Relaxed structures from a DFT study of an O vacancy holding one H in amorphous In-Zn oxide (In:Zn = 1:5)

They can include metastable forms and reference structures, such as a clean host or a free molecule. Learned potentials proposed many of the starting structures, and made any amorphous part.

A periodic cell (HIn12O77Zn60, charge +1), relaxed in r2SCAN:
150
Lattice="12.2896 0 0 0 12.2896 0 0 0 12.2896" pbc="T T T"
Zn 5.682 0.21 0.005
O 3.789 0.549 0.141
Zn 6.808 3.257 0.098
O 0.731 8.025 0.338
O 7.062 1.374 0.575
O 0.36 1.481 0.574
O 10.412 6.954 0.631
Zn 11.168 8.808 0.602
O 9.134 9.696 0.74
O 6.145 10.716 0.844
Zn 7.365 9.137 0.886
O 9.901 0.572 0.989
Zn 2.367 5.054 0.962
O 6.588 7.387 0.952
O 5.769 4.552 1.16
O 2.996 3.221 1.276
Zn 4.65 7.768 1.302
Zn 2.794 11.656 1.272
O 11.643 10.487 1.643
O 0.636 5.566 1.664
Zn 7.046 5.798 1.914
Zn 11.222 1.49 2.038
O 8.779 5.075 1.951
O 3.316 6.577 2.028
Zn 1.427 7.356 1.992
Zn 9.746 11.088 1.965
Zn 8.057 0.785 2.116
Zn 1.567 2.152 2.071
Zn 4.68 3.454 2.338
Zn 10.221 6.696 2.463
H 7.861 11.471 2.511
Zn 6.107 10.741 2.731
O 5.094 9.029 2.836
O 0.494 0.813 3.125
O 11.068 3.1 3.071
O 2.951 11.212 3.078
Zn 0.168 4.783 3.396
O 1.446 8.717 3.358
Zn 12.143 9.837 3.372
O 4.707 1.87 3.484
Zn 3.282 9.325 3.489
O 8.217 2.048 3.558
In 9.288 3.945 3.67
O 10.624 8.489 3.709
O 1.477 3.21 3.754
O 10.031 11.66 3.807
Zn 3.355 5.986 3.899
O 10.673 5.674 4.003
Zn 4.185 0.064 4.096
O 4.488 4.473 4.144
Zn 5.532 7.886 4.306
O 5.985 11.751 4.321
Zn 1.427 11.942 4.27
Zn 6.515 1.514 4.477
Zn 12.219 2.286 4.517
O 6.884 6.532 4.537
O 1.531 5.792 4.592
Zn 9.77 9.981 4.557
Zn 9.368 0.831 4.835
In 3.214 2.793 4.843
O 3.637 7.79 4.948
Zn 1.639 7.712 5.013
Zn 10.956 7.241 5.205
O 0.169 10.725 5.227
O 2.807 0.67 5.33
In 6.155 4.726 5.479
O 8.318 4.076 5.657
O 10.971 1.566 5.778
O 6.003 9.029 5.912
O 7.846 0.648 6.015
O 5.87 2.656 5.997
O 8.617 9.729 5.993
In 7.727 7.772 6.126
In 6.759 11.071 6.221
O 11.549 4.238 6.256
O 0.239 7.537 6.321
Zn 11.729 12.184 6.339
Zn 9.811 5.04 6.537
O 2.265 3.5 6.562
In 0.974 5.307 6.576
O 9.583 6.978 6.594
Zn 4.226 8.735 6.706
Zn 0.566 9.44 6.67
O 2.576 9.792 6.766
O 5.099 5.634 7.017
Zn 2.714 11.788 6.962
O 4.855 11.81 7.061
In 7.78 2.447 7.188
Zn 5.001 1.414 7.304
Zn 11.125 2.737 7.431
O 1.02 0.527 7.55
Zn 3.659 4.566 7.639
Zn 9.383 10.208 7.756
O 10.606 11.659 7.859
O 2.14 5.622 8.244
O 7.356 7.325 8.181
O 7.457 10.635 8.24
In 1.933 2.279 8.353
O 4.017 2.723 8.39
O 9.488 2.32 8.451
O 6.555 1.4 8.599
O 7.086 4.059 8.609
O 9.963 5.01 8.552
Zn 6.19 5.789 8.607
O 0.35 9.811 8.56
O 4.748 9.003 8.681
Zn 2.313 9.559 8.752
Zn 4.69 11.032 8.84
In 9.298 6.912 8.943
Zn 6.694 8.984 8.939
Zn 0.143 11.684 8.945
O 0.09 3.18 8.951
O 2.805 11.444 9.122
Zn 10.005 0.638 9.21
O 9.788 8.894 9.204
Zn 5.703 2.916 9.462
Zn 7.136 12.132 9.473
Zn 11.612 4.91 9.565
Zn 8.715 3.947 9.711
Zn 11.8 8.631 9.821
Zn 1.773 6.298 9.996
O 2.316 8.182 10.033
O 12.073 6.721 10.135
Zn 4.193 7.765 10.197
O 11.674 0.523 10.392
O 5.492 6.354 10.382
O 2.107 1.907 10.492
O 5.553 11.573 10.491
O 8.771 12.114 10.536
Zn 2.721 0.002 10.808
O 8.598 5.989 10.756
O 7.217 9.008 10.893
In 9.152 10.05 10.931
In 0.102 2.473 11.039
O 5.166 3.185 11.234
O 11.252 9.978 11.211
Zn 7.114 7.01 11.335
O 2.765 5.354 11.394
O 8.598 3.26 11.536
O 11.416 4.318 11.483
Zn 5.432 9.932 11.485
Zn 4.654 5.051 11.589
Zn 8.832 1.339 11.822
Zn 3.452 2.454 11.827
Zn 2.079 9.069 11.789
O 4.069 8.727 12.006
O 1.763 11.014 12.053
Zn 12.107 6.19 12.184
In 12.037 11.718 12.245
Zn 9.572 5.028 12.261

A periodic cell (HIn12O77Zn60, charge +1), relaxed in HSE06:
150
Lattice="12.2896 0 0 0 12.2896 0 0 0 12.2896" pbc="T T T"
Zn 5.678 0.192 0.013
O 3.789 0.551 0.146
Zn 6.791 3.233 0.076
O 0.738 8.029 0.34
O 7.053 1.364 0.576
O 0.35 1.465 0.56
O 10.421 6.949 0.639
Zn 11.176 8.807 0.594
O 9.142 9.703 0.725
O 6.603 7.392 0.946
Zn 7.373 9.151 0.879
O 6.127 10.705 0.858
O 9.867 0.588 1.014
Zn 2.382 5.066 0.953
O 5.766 4.531 1.148
O 2.994 3.227 1.271
Zn 4.669 7.785 1.309
Zn 2.811 11.638 1.266
O 11.66 10.495 1.633
O 0.65 5.566 1.659
Zn 7.054 5.771 1.844
Zn 11.223 1.491 2.024
O 8.784 5.072 1.967
O 3.334 6.584 2.031
Zn 1.444 7.354 1.984
Zn 9.77 11.091 1.95
Zn 8.063 0.793 2.12
Zn 1.554 2.169 2.059
Zn 4.668 3.465 2.35
Zn 10.202 6.693 2.469
H 7.841 11.456 2.528
Zn 6.114 10.735 2.754
O 5.113 9.022 2.856
O 0.5 0.817 3.114
O 11.055 3.097 3.067
O 2.97 11.209 3.076
Zn 0.167 4.788 3.386
O 1.455 8.714 3.353
Zn 12.14 9.819 3.37
O 4.691 1.888 3.507
Zn 3.292 9.323 3.504
O 8.213 2.054 3.567
O 1.471 3.213 3.748
In 9.291 3.944 3.677
O 10.613 8.493 3.708
O 10.005 11.651 3.802
Zn 3.362 5.988 3.901
O 10.674 5.667 4.003
Zn 4.181 0.081 4.104
O 4.491 4.474 4.164
Zn 5.54 7.899 4.343
O 5.978 11.764 4.338
Zn 1.439 11.945 4.254
Zn 6.517 1.519 4.489
Zn 12.211 2.271 4.491
O 1.54 5.785 4.596
O 6.88 6.544 4.614
Zn 9.747 9.977 4.555
Zn 9.364 0.832 4.834
In 3.192 2.799 4.836
Zn 1.646 7.701 5
O 3.641 7.794 4.955
Zn 10.946 7.236 5.205
O 0.179 10.734 5.218
O 2.799 0.68 5.333
In 6.153 4.729 5.498
O 8.319 4.077 5.652
O 10.979 1.561 5.773
O 6.008 9.049 5.939
O 7.847 0.647 6.026
O 5.894 2.666 6.006
O 8.61 9.728 5.998
In 7.729 7.784 6.151
In 6.754 11.084 6.23
O 11.538 4.259 6.277
O 0.243 7.543 6.297
Zn 11.738 12.186 6.342
Zn 9.795 5.052 6.548
O 2.253 3.489 6.554
In 0.969 5.299 6.559
O 9.579 6.989 6.604
Zn 4.229 8.754 6.718
Zn 0.57 9.44 6.664
O 2.576 9.794 6.772
O 5.095 5.611 7.034
Zn 2.713 11.788 6.963
O 4.853 11.816 7.066
In 7.782 2.445 7.189
Zn 5.012 1.421 7.295
Zn 11.126 2.741 7.422
O 1.027 0.531 7.558
Zn 3.638 4.558 7.63
Zn 9.38 10.209 7.759
O 10.612 11.654 7.858
O 2.112 5.605 8.227
O 7.363 7.33 8.192
O 7.457 10.644 8.234
In 1.923 2.281 8.352
O 9.487 2.317 8.437
O 3.996 2.71 8.377
O 6.561 1.4 8.593
O 7.083 4.054 8.605
O 9.954 5.022 8.564
Zn 6.201 5.789 8.606
O 0.343 9.803 8.553
O 4.756 9.014 8.697
Zn 2.302 9.567 8.755
Zn 4.678 11.038 8.843
Zn 6.701 8.995 8.937
Zn 0.143 11.679 8.938
O 0.089 3.164 8.956
In 9.291 6.913 8.955
O 2.799 11.443 9.132
Zn 10.011 0.636 9.203
O 9.779 8.888 9.214
Zn 5.688 2.91 9.437
Zn 7.133 12.133 9.473
Zn 11.599 4.898 9.575
Zn 8.706 3.942 9.704
Zn 11.795 8.623 9.815
Zn 1.771 6.302 9.975
O 2.323 8.18 10.024
O 12.077 6.71 10.141
Zn 4.198 7.773 10.199
O 11.678 0.512 10.399
O 5.496 6.359 10.377
O 2.1 1.911 10.49
O 5.554 11.574 10.49
O 8.777 12.111 10.529
Zn 2.72 0.01 10.812
O 8.6 5.998 10.761
O 7.231 9.022 10.892
In 9.164 10.059 10.931
In 0.101 2.457 11.031
O 5.157 3.182 11.212
O 11.254 9.979 11.207
Zn 7.113 7.026 11.322
O 2.767 5.367 11.385
O 8.59 3.256 11.528
O 11.422 4.292 11.484
Zn 5.448 9.933 11.482
Zn 4.65 5.044 11.554
Zn 8.817 1.331 11.828
Zn 3.451 2.45 11.828
Zn 2.091 9.055 11.783
O 4.081 8.73 12.005
O 1.775 11.006 12.051
Zn 12.109 6.192 12.19
In 12.065 11.699 12.234
Zn 9.581 5.017 12.251

A periodic cell (HIn12O77Zn60, charge +1), relaxed in r2SCAN:
150
Lattice="12.2896 0 0 0 12.2896 0 0 0 12.2896" pbc="T T T"
Zn 5.731 0.167 0.1
O 3.832 0.533 0.174
Zn 6.846 3.334 0.265
O 0.78 8.021 0.331
O 10.475 6.895 0.537
O 0.395 1.496 0.572
Zn 11.213 8.777 0.557
O 7.1 1.381 0.659
O 9.197 9.565 0.693
O 9.968 0.542 0.883
Zn 2.386 5.029 0.975
O 6.456 10.817 1.011
O 6.671 7.415 1.08
O 3.002 3.206 1.336
Zn 4.68 7.684 1.276
Zn 2.789 11.663 1.288
O 5.969 4.47 1.515
O 0.621 5.54 1.671
Zn 7.694 8.973 1.72
O 11.671 10.49 1.665
Zn 9.805 11.047 1.781
Zn 11.201 1.561 1.944
O 8.819 5.098 1.953
O 3.296 6.536 2.018
Zn 1.402 7.334 2.007
Zn 1.544 2.132 2.099
Zn 8.129 0.857 2.169
Zn 7.056 5.871 2.257
Zn 10.373 6.421 2.322
Zn 4.692 3.429 2.418
O 4.862 8.969 2.809
Zn 6.004 10.53 2.806
O 0.376 0.775 3.129
O 11.023 3.094 3.051
O 2.901 11.221 3.095
Zn 0.194 4.735 3.414
H 9.808 8.636 3.409
O 1.325 8.669 3.404
Zn 12.08 9.899 3.438
O 9.012 11.807 3.384
O 4.675 1.834 3.548
O 10.736 8.371 3.548
Zn 3.12 9.309 3.491
O 8.14 2.14 3.617
In 9.252 3.958 3.689
O 1.438 3.14 3.797
Zn 3.326 5.961 3.901
Zn 8.312 10.058 3.929
O 10.704 5.631 4.011
Zn 4.188 0.02 4.107
O 4.413 4.439 4.228
Zn 5.451 7.882 4.28
O 6.011 11.717 4.294
Zn 1.409 11.989 4.282
O 6.816 6.49 4.394
Zn 6.467 1.544 4.52
Zn 12.134 2.245 4.497
O 1.504 5.747 4.614
Zn 9.277 0.833 4.838
In 3.186 2.754 4.89
O 3.586 7.739 4.985
Zn 1.616 7.662 5.06
Zn 10.931 7.217 5.18
O 0.109 10.776 5.202
O 2.804 0.633 5.35
In 6.123 4.721 5.485
O 10.873 1.505 5.737
O 8.276 4.102 5.692
O 8.588 9.814 5.824
O 5.954 9.024 5.868
In 7.719 7.825 6.017
O 7.776 0.67 6.052
O 5.829 2.665 6.061
O 11.511 4.188 6.262
O 0.175 7.555 6.312
In 6.679 11.097 6.273
Zn 11.711 12.189 6.384
Zn 9.783 5.043 6.548
O 9.537 6.982 6.509
O 2.262 3.475 6.614
In 0.943 5.251 6.589
Zn 0.529 9.462 6.637
Zn 4.188 8.699 6.708
O 2.544 9.798 6.748
O 5.101 5.658 7.022
Zn 2.719 11.783 6.997
In 7.747 2.462 7.235
O 4.832 11.839 7.151
Zn 4.989 1.444 7.399
Zn 11.096 2.714 7.45
O 1.007 0.54 7.562
Zn 3.663 4.582 7.636
Zn 9.37 10.217 7.623
O 10.593 11.656 7.88
O 7.344 7.338 8.074
O 2.156 5.695 8.184
O 7.47 10.635 8.21
In 1.95 2.267 8.396
O 9.478 2.315 8.471
O 4.028 2.78 8.48
O 9.937 5.041 8.547
O 0.355 9.82 8.536
O 7.059 4.066 8.648
Zn 6.206 5.822 8.602
O 4.748 9.034 8.633
O 6.551 1.401 8.687
Zn 2.304 9.562 8.74
O 0.104 3.196 8.942
In 9.241 6.94 8.93
Zn 6.694 8.975 8.892
Zn 4.693 11.028 8.962
Zn 0.138 11.681 8.959
O 9.783 8.914 9.127
O 2.801 11.455 9.144
Zn 9.986 0.621 9.237
Zn 11.592 4.924 9.547
Zn 7.125 12.09 9.504
Zn 5.732 2.912 9.572
Zn 8.69 3.984 9.739
Zn 11.757 8.653 9.773
Zn 1.753 6.383 9.92
O 12.07 6.746 10.083
O 2.376 8.223 10.063
Zn 4.282 7.916 10.222
O 11.693 0.547 10.385
O 5.502 6.414 10.379
O 2.143 1.91 10.534
O 5.617 11.482 10.603
O 8.769 12.082 10.552
O 8.55 5.996 10.734
Zn 2.741 -0.001 10.84
O 7.249 8.932 10.787
In 9.112 9.989 10.925
In 0.129 2.494 11.035
Zn 4.445 5.056 11.207
O 11.245 9.986 11.191
O 5.181 3.285 11.342
O 2.592 5.312 11.351
O 11.421 4.318 11.456
Zn 7.14 7.038 11.487
O 8.573 3.265 11.553
Zn 8.789 1.336 11.801
Zn 2.154 9.083 11.826
Zn 5.776 9.859 11.75
Zn 3.491 2.43 11.905
O 4.178 8.794 12.042
Zn 12.18 6.167 12.12
O 1.765 11.023 12.072
Zn 9.554 5.04 12.227
In 12.035 11.726 12.223

A periodic cell (HIn12O77Zn60, charge +1), relaxed in HSE06:
150
Lattice="12.2896 0 0 0 12.2896 0 0 0 12.2896" pbc="T T T"
Zn 5.732 0.157 0.108
O 3.833 0.532 0.179
Zn 6.829 3.317 0.255
O 0.776 8.027 0.335
O 10.475 6.885 0.542
O 0.388 1.48 0.557
Zn 11.207 8.777 0.552
O 7.095 1.376 0.662
O 9.195 9.575 0.679
O 9.932 0.567 0.905
Zn 2.391 5.036 0.967
O 6.437 10.803 1.02
O 6.67 7.407 1.075
O 3.002 3.211 1.331
Zn 4.681 7.7 1.278
Zn 2.804 11.644 1.284
O 5.968 4.452 1.518
O 0.628 5.538 1.667
Zn 7.685 8.981 1.699
O 11.669 10.505 1.66
Zn 9.804 11.056 1.768
Zn 11.214 1.556 1.934
O 8.82 5.091 1.978
O 3.304 6.535 2.021
Zn 1.414 7.33 1.997
Zn 1.541 2.146 2.087
Zn 8.164 0.888 2.169
Zn 7.056 5.858 2.232
Zn 10.359 6.414 2.329
Zn 4.681 3.437 2.433
O 4.864 8.963 2.817
Zn 5.987 10.534 2.819
O 0.402 0.779 3.112
O 11.012 3.083 3.05
O 2.926 11.218 3.096
Zn 0.198 4.74 3.41
H 9.803 8.634 3.389
O 1.334 8.664 3.396
Zn 12.08 9.879 3.431
O 9.034 11.81 3.39
O 10.721 8.364 3.535
Zn 3.127 9.308 3.513
O 4.665 1.847 3.575
O 8.143 2.15 3.629
In 9.261 3.957 3.702
O 1.434 3.144 3.792
Zn 3.336 5.963 3.906
Zn 8.323 10.079 3.947
O 10.715 5.62 4.014
Zn 4.188 0.035 4.126
O 4.413 4.437 4.25
Zn 5.466 7.899 4.295
O 6.011 11.723 4.306
Zn 1.425 11.986 4.269
O 6.814 6.495 4.434
Zn 6.472 1.549 4.531
Zn 12.131 2.227 4.471
O 1.516 5.738 4.623
Zn 9.271 0.838 4.845
In 3.166 2.759 4.884
Zn 1.62 7.65 5.046
O 3.592 7.744 4.987
Zn 10.923 7.212 5.179
O 0.123 10.78 5.19
O 2.797 0.644 5.356
In 6.125 4.723 5.496
O 10.888 1.497 5.733
O 8.278 4.103 5.69
O 8.583 9.807 5.838
O 5.963 9.036 5.882
In 7.719 7.83 6.024
O 7.777 0.67 6.064
O 5.855 2.675 6.071
O 11.503 4.212 6.289
O 0.178 7.564 6.288
In 6.678 11.105 6.279
Zn 11.723 12.185 6.384
O 9.528 6.989 6.505
O 2.252 3.46 6.608
Zn 9.769 5.054 6.564
In 0.943 5.239 6.576
Zn 0.535 9.461 6.634
Zn 4.193 8.715 6.71
O 2.546 9.799 6.753
O 5.101 5.636 7.03
Zn 2.721 11.782 7
In 7.747 2.463 7.24
O 4.835 11.843 7.15
Zn 5.003 1.449 7.391
Zn 11.1 2.713 7.442
O 1.015 0.541 7.573
Zn 3.649 4.572 7.624
Zn 9.366 10.218 7.63
O 10.599 11.651 7.876
O 7.351 7.341 8.072
O 2.135 5.672 8.172
O 7.465 10.644 8.206
In 1.941 2.269 8.397
O 9.477 2.313 8.457
O 4.009 2.765 8.468
O 0.349 9.814 8.534
O 7.055 4.064 8.647
O 9.927 5.058 8.562
Zn 6.212 5.825 8.597
O 4.755 9.04 8.638
O 6.555 1.404 8.684
Zn 2.296 9.571 8.742
O 0.103 3.18 8.948
In 9.227 6.942 8.942
Zn 6.701 8.981 8.887
Zn 4.688 11.029 8.959
Zn 0.135 11.677 8.954
O 9.775 8.904 9.139
Zn 9.99 0.618 9.228
O 2.802 11.453 9.155
Zn 7.123 12.093 9.505
Zn 5.716 2.911 9.552
Zn 11.58 4.912 9.558
Zn 8.678 3.989 9.738
Zn 11.752 8.644 9.77
Zn 1.754 6.383 9.904
O 12.077 6.734 10.09
O 2.378 8.22 10.052
Zn 4.282 7.924 10.219
O 11.692 0.534 10.395
O 5.499 6.418 10.37
O 2.135 1.912 10.532
O 8.773 12.08 10.544
O 5.617 11.488 10.599
O 8.548 6.006 10.737
Zn 2.738 0.005 10.847
O 7.258 8.945 10.782
In 9.117 9.996 10.924
In 0.127 2.477 11.028
Zn 4.449 5.059 11.199
O 11.241 9.987 11.19
O 5.171 3.286 11.325
O 2.601 5.327 11.348
O 11.426 4.292 11.456
Zn 7.131 7.051 11.474
O 8.566 3.27 11.55
Zn 5.778 9.866 11.741
Zn 8.773 1.336 11.801
Zn 2.154 9.071 11.815
Zn 3.49 2.427 11.905
O 4.18 8.796 12.037
Zn 12.176 6.166 12.123
O 1.769 11.016 12.073
Zn 9.556 5.036 12.223
In 12.053 11.709 12.217

A periodic cell (HIn12O77Zn60, charge +1), relaxed in r2SCAN:
150
Lattice="12.2896 0 0 0 12.2896 0 0 0 12.2896" pbc="T T T"
Zn 9.583 5.077 -0.001
Zn 5.725 0.142 0.105
O 3.841 0.561 0.133
Zn 6.805 3.373 0.099
O 0.758 8.082 0.365
O 7.035 1.46 0.541
O 0.357 1.444 0.578
O 10.443 6.935 0.618
Zn 11.187 8.824 0.583
O 9.19 9.629 0.64
Zn 2.377 5.023 0.982
O 6.667 7.406 1.018
O 6.447 10.839 1.034
O 9.767 0.72 1.051
O 2.994 3.184 1.302
O 5.789 4.588 1.251
Zn 4.679 7.707 1.279
Zn 2.889 11.645 1.258
O 0.641 5.563 1.655
Zn 7.764 8.883 1.664
O 11.577 10.592 1.684
Zn 9.686 11.152 1.707
Zn 8.153 1.338 2.035
Zn 11.235 1.564 1.99
O 8.764 5.133 1.998
O 3.305 6.548 2.03
Zn 1.423 7.351 2.006
Zn 1.558 2.118 2.098
Zn 6.989 5.847 2.164
Zn 4.687 3.441 2.355
Zn 10.204 6.733 2.464
O 4.889 8.956 2.828
Zn 6.23 10.365 2.862
O 11.043 3.138 3.08
O 2.949 11.225 3.068
O 0.396 0.816 3.174
Zn 0.158 4.791 3.384
O 1.317 8.708 3.386
Zn 11.976 9.833 3.438
O 4.757 1.843 3.495
Zn 3.136 9.311 3.479
O 10.501 8.504 3.638
O 9.068 11.684 3.558
O 8.206 2.17 3.681
In 9.307 4.062 3.736
H 8.097 11.668 3.664
O 1.487 3.182 3.763
Zn 3.321 5.946 3.907
Zn 8.808 9.457 3.881
Zn 4.289 0.002 4.027
O 10.7 5.724 4.026
O 4.45 4.431 4.175
O 6.142 11.717 4.233
Zn 1.451 11.96 4.248
Zn 5.441 7.841 4.287
O 6.809 6.456 4.41
Zn 6.496 1.534 4.54
Zn 12.196 2.328 4.532
O 1.493 5.763 4.596
Zn 9.348 0.911 4.909
In 3.222 2.735 4.859
Zn 1.591 7.679 5.025
O 3.572 7.727 4.985
Zn 10.902 7.351 5.195
O 0.145 10.767 5.18
O 2.893 0.611 5.298
In 6.126 4.705 5.497
O 8.302 4.111 5.715
O 10.95 1.519 5.757
O 8.605 9.711 5.825
O 5.957 8.99 5.866
O 7.812 0.672 6.045
O 5.846 2.654 6.056
In 7.686 7.752 6.061
O 11.541 4.17 6.225
In 6.771 11.033 6.21
O 0.186 7.558 6.323
Zn 11.769 12.176 6.362
Zn 9.838 5.051 6.55
O 2.263 3.467 6.571
In 0.955 5.268 6.573
O 9.543 6.971 6.556
Zn 0.564 9.468 6.64
Zn 4.194 8.696 6.701
O 2.566 9.797 6.748
O 5.098 5.625 7.042
Zn 2.774 11.775 6.961
O 4.904 11.776 7.102
In 7.764 2.466 7.248
Zn 5.014 1.379 7.364
O 1.051 0.516 7.54
Zn 11.11 2.732 7.461
Zn 3.651 4.55 7.637
Zn 9.43 10.156 7.584
O 10.626 11.627 7.846
O 7.338 7.306 8.114
O 2.125 5.613 8.228
O 7.53 10.617 8.189
In 1.945 2.264 8.372
O 4.025 2.713 8.416
O 9.496 2.303 8.474
O 0.395 9.804 8.549
O 10.002 5.029 8.552
Zn 6.179 5.799 8.644
O 4.762 9.002 8.633
O 6.563 1.39 8.667
O 7.089 4.066 8.651
Zn 2.348 9.552 8.748
In 9.268 6.926 8.906
Zn 6.708 8.98 8.88
Zn 4.739 11.003 8.932
Zn 0.17 11.667 8.942
O 0.102 3.177 8.951
O 9.847 8.888 9.114
O 2.852 11.452 9.115
Zn 10.018 0.594 9.192
Zn 5.703 2.918 9.502
Zn 7.145 12.075 9.473
Zn 11.64 4.925 9.588
Zn 8.728 4.013 9.74
Zn 11.824 8.616 9.791
Zn 1.837 6.322 9.987
O 2.402 8.194 10.06
O 12.141 6.723 10.162
Zn 4.31 7.88 10.235
O 11.704 0.506 10.388
O 5.547 6.401 10.425
O 2.121 1.896 10.514
O 8.799 12.093 10.534
O 5.649 11.463 10.584
O 8.622 6.002 10.738
O 7.288 8.946 10.766
Zn 2.798 12.287 10.805
In 9.153 9.991 10.864
In 0.112 2.464 11.038
O 11.282 9.974 11.183
O 5.16 3.264 11.258
O 2.752 5.341 11.409
Zn 7.189 7.052 11.433
O 11.435 4.303 11.489
O 8.604 3.303 11.558
Zn 4.646 5.122 11.579
Zn 8.767 1.359 11.715
Zn 3.476 2.466 11.839
Zn 2.186 9.046 11.823
Zn 5.825 9.858 11.767
O 4.205 8.803 12.036
O 1.841 10.997 12.054
Zn 12.147 6.201 12.179
In 12.14 11.668 12.206

A periodic cell (HIn12O77Zn60, charge +1), relaxed in HSE06:
150
Lattice="12.2896 0 0 0 12.2896 0 0 0 12.2896" pbc="T T T"
Zn 5.747 0.113 0.124
Zn 6.789 3.267 0.072
O 3.858 0.533 0.154
O 0.77 8.076 0.367
O 0.377 1.447 0.561
O 7.076 1.398 0.601
O 10.459 6.931 0.619
Zn 11.199 8.819 0.567
O 9.2 9.638 0.614
O 9.836 0.685 1.019
Zn 2.389 5.034 0.969
O 6.649 7.419 0.974
O 6.431 10.767 1.043
O 5.774 4.533 1.185
O 3.004 3.193 1.295
Zn 4.669 7.736 1.29
Zn 2.89 11.611 1.263
Zn 7.708 8.956 1.578
O 0.652 5.556 1.654
O 11.599 10.575 1.688
Zn 9.72 11.119 1.72
Zn 7.044 5.782 1.885
Zn 11.257 1.59 1.963
O 8.798 5.127 1.991
O 3.316 6.546 2.035
Zn 1.436 7.345 2.004
Zn 8.224 1.214 2.094
Zn 1.569 2.137 2.089
Zn 4.676 3.461 2.372
Zn 10.209 6.736 2.464
O 4.901 8.937 2.86
Zn 6.207 10.371 2.901
O 11.026 3.131 3.084
O 2.969 11.214 3.08
O 0.422 0.822 3.15
Zn 0.163 4.796 3.384
O 1.329 8.694 3.39
O 4.731 1.867 3.519
Zn 3.149 9.305 3.522
Zn 11.978 9.801 3.45
O 8.993 11.851 3.454
O 10.486 8.489 3.643
O 8.176 2.24 3.66
In 9.306 4.075 3.745
H 8.078 11.635 3.703
O 1.486 3.19 3.76
Zn 3.336 5.959 3.915
Zn 8.763 9.376 3.866
Zn 4.275 0.028 4.047
O 10.698 5.715 4.025
O 4.468 4.446 4.192
O 6.129 11.742 4.244
Zn 1.458 11.96 4.235
Zn 5.474 7.861 4.338
Zn 6.493 1.574 4.528
Zn 12.196 2.305 4.501
O 1.508 5.754 4.608
O 6.829 6.513 4.613
Zn 9.321 0.987 4.9
In 3.207 2.756 4.858
Zn 1.604 7.665 5.026
O 3.584 7.736 5
Zn 10.888 7.336 5.209
O 0.15 10.775 5.175
O 2.877 0.632 5.305
In 6.126 4.73 5.537
O 10.956 1.518 5.742
O 8.311 4.111 5.727
O 8.605 9.723 5.803
O 5.963 9.04 5.912
O 7.807 0.689 6.039
O 5.864 2.68 6.06
In 7.689 7.781 6.132
In 6.766 11.06 6.211
O 11.525 4.201 6.251
O 0.19 7.57 6.304
Zn 11.764 12.178 6.362
O 2.249 3.456 6.566
Zn 9.815 5.07 6.579
In 0.949 5.256 6.562
O 9.551 6.996 6.6
Zn 0.564 9.47 6.639
Zn 4.201 8.731 6.715
O 2.563 9.805 6.752
Zn 2.767 11.778 6.961
O 5.077 5.602 7.083
O 4.896 11.788 7.102
In 7.763 2.475 7.246
Zn 5.025 1.391 7.34
O 1.05 0.516 7.548
Zn 11.113 2.738 7.45
Zn 3.62 4.541 7.647
Zn 9.425 10.161 7.58
O 10.629 11.625 7.844
O 2.081 5.586 8.227
O 7.349 7.313 8.159
O 7.53 10.63 8.172
In 1.935 2.254 8.371
O 9.496 2.299 8.45
O 4 2.693 8.4
O 0.389 9.802 8.546
O 6.569 1.388 8.644
O 9.991 5.035 8.579
Zn 6.186 5.799 8.65
O 7.083 4.059 8.654
O 4.762 9.018 8.659
Zn 2.338 9.565 8.752
In 9.277 6.927 8.932
Zn 6.706 9.004 8.879
Zn 4.726 11.02 8.931
Zn 0.163 11.665 8.943
O 0.105 3.157 8.954
O 9.839 8.887 9.125
O 2.845 11.453 9.132
Zn 10.021 0.598 9.184
Zn 5.685 2.903 9.467
Zn 7.149 12.081 9.466
Zn 11.637 4.912 9.593
Zn 8.717 4 9.739
Zn 11.823 8.616 9.788
Zn 1.83 6.325 9.977
O 2.394 8.194 10.049
O 12.134 6.716 10.164
Zn 4.295 7.875 10.239
O 11.703 0.503 10.398
O 5.531 6.394 10.424
O 2.122 1.891 10.513
O 8.803 12.091 10.52
O 5.656 11.477 10.577
O 8.621 6.005 10.751
O 7.297 8.975 10.76
Zn 2.785 12.286 10.824
In 9.168 10.007 10.855
In 0.121 2.449 11.028
O 5.155 3.214 11.231
O 11.288 9.984 11.182
O 2.762 5.35 11.399
Zn 7.175 7.08 11.375
O 8.596 3.274 11.547
O 11.445 4.276 11.486
Zn 4.649 5.077 11.549
Zn 8.787 1.334 11.746
Zn 5.799 9.861 11.73
Zn 2.173 9.049 11.809
Zn 3.48 2.432 11.851
O 4.189 8.809 12.035
O 1.823 11 12.065
Zn 12.154 6.203 12.183
In 12.13 11.673 12.217
Zn 9.612 5.058 12.264
